Relaxed point defects in TiW7 (P4/mmm)

Each is one defect in a periodic cell, named by the atoms that it adds and removes. Nearby atoms may have rearranged, and its site needn't be the most stable one. Unless it was free, the lattice is the bulk crystal's, which may come from another functional.

One Ti vacancy (Ti7W56), relaxed in r2SCAN:
63
Lattice="0 8.9478 -6.3259 8.9478 0 -6.3259 0 -8.9478 -6.3259" pbc="T T T"
W 6.75 0 -17.415
W 6.72 -2.228 -15.826
W 6.72 2.228 -15.826
W 6.708 0 -14.242
W 6.71 -2.238 -12.652
Ti 4.452 0 -12.652
W 6.71 2.238 -12.652
W 4.474 -6.714 -11.062
W 2.234 -4.474 -11.062
W 6.714 -4.474 -11.062
W 0 -2.198 -11.089
W 4.474 -2.234 -11.062
W 2.198 0 -11.089
W 6.708 0 -11.062
W 0 2.198 -11.089
W 4.474 2.234 -11.062
W 2.234 4.474 -11.062
W 6.714 4.474 -11.062
W 4.474 6.714 -11.062
W 4.474 -4.474 -9.489
W 2.228 -2.228 -9.5
W 6.72 -2.228 -9.478
W 0 0 -9.494
W 4.474 0 -9.489
W 2.228 2.228 -9.5
W 6.72 2.228 -9.478
W 4.474 4.474 -9.489
W 4.474 -6.714 -7.916
W 2.234 -4.474 -7.916
W 6.714 -4.474 -7.916
W 0 -2.24 -7.916
W 4.474 -2.234 -7.916
W 2.24 0 -7.916
W 6.75 0 -7.889
W 0 2.24 -7.916
W 4.474 2.234 -7.916
W 2.234 4.474 -7.916
W 6.714 4.474 -7.916
W 4.474 6.714 -7.916
W 2.232 -6.716 -6.326
Ti 0 -4.496 -6.326
Ti 4.474 -4.474 -6.326
W 2.238 -2.238 -6.326
W 6.716 -2.232 -6.326
Ti 0 0 -6.326
Ti 4.496 0 -6.326
W 2.238 2.238 -6.326
W 6.716 2.232 -6.326
Ti 0 4.496 -6.326
Ti 4.474 4.474 -6.326
W 2.232 6.716 -6.326
W 0 -2.24 -4.736
W 2.24 0 -4.736
W 0 2.24 -4.736
W 0 -4.474 -3.163
W 2.228 -2.228 -3.152
W 0 0 -3.157
W 4.474 0 -3.163
W 2.228 2.228 -3.152
W 0 4.474 -3.163
W 0 -2.198 -1.563
W 2.198 0 -1.563
W 0 2.198 -1.563

One W vacancy (Ti8W55), relaxed in r2SCAN:
63
Lattice="0 8.9478 -6.3259 8.9478 0 -6.3259 0 -8.9478 -6.3259" pbc="T T T"
W 6.705 0.006 -17.379
W 6.72 -4.485 -14.226
W 6.718 0.007 -14.248
W 6.718 -2.242 -12.655
Ti 4.478 0.003 -12.654
W 6.711 2.237 -12.66
Ti 4.478 4.471 -12.654
W 6.716 -6.711 -12.644
W 2.232 2.237 -12.644
W 4.484 -6.711 -11.069
W 2.235 -4.471 -11.067
W 6.705 -4.48 -11.053
W 0 -2.213 -11.066
W 4.474 -2.237 -11.063
W 2.243 0.006 -11.053
W 6.713 -0.003 -11.067
W 4.464 2.237 -11.069
W 2.243 4.468 -11.053
W 6.713 4.477 -11.067
W 4.474 6.711 -11.063
W 4.475 -8.945 -9.489
W 6.755 -6.711 -9.533
W 0 -4.471 -9.487
W 4.475 -4.477 -9.489
W 2.241 -2.245 -9.487
W 6.706 -2.229 -9.487
W 0 0 -9.486
W 4.473 0.003 -9.489
W 2.193 2.237 -9.533
W 6.705 2.237 -9.5
W 0 4.474 -9.486
W 4.473 4.471 -9.489
W 6.706 6.703 -9.487
W 2.227 -8.937 -7.9
W 4.481 -6.711 -7.921
W 2.227 -4.485 -7.9
W 6.718 -4.48 -7.922
W 0 -2.24 -7.913
W 4.474 -2.237 -7.911
W 2.23 0.007 -7.922
W 6.72 0.011 -7.9
W 0 2.237 -7.946
W 4.467 2.237 -7.921
W 2.23 4.467 -7.922
W 4.474 6.711 -7.911
Ti 0 -8.851 -6.273
Ti 0 -4.57 -6.273
W 2.23 -2.242 -6.329
W 6.718 -2.232 -6.329
Ti 0 -0.003 -6.328
Ti 4.47 0.003 -6.329
W 2.237 2.237 -6.334
Ti 0 4.477 -6.328
Ti 4.47 4.471 -6.329
W 2.23 6.716 -6.329
W 0 -2.261 -4.74
W 2.235 -0.003 -4.741
W 0 2.237 -4.75
W 2.241 -2.229 -3.161
W 0 -0.003 -3.161
W 2.243 2.237 -3.174
W 0 -2.234 -1.587
W 0 2.237 -1.618
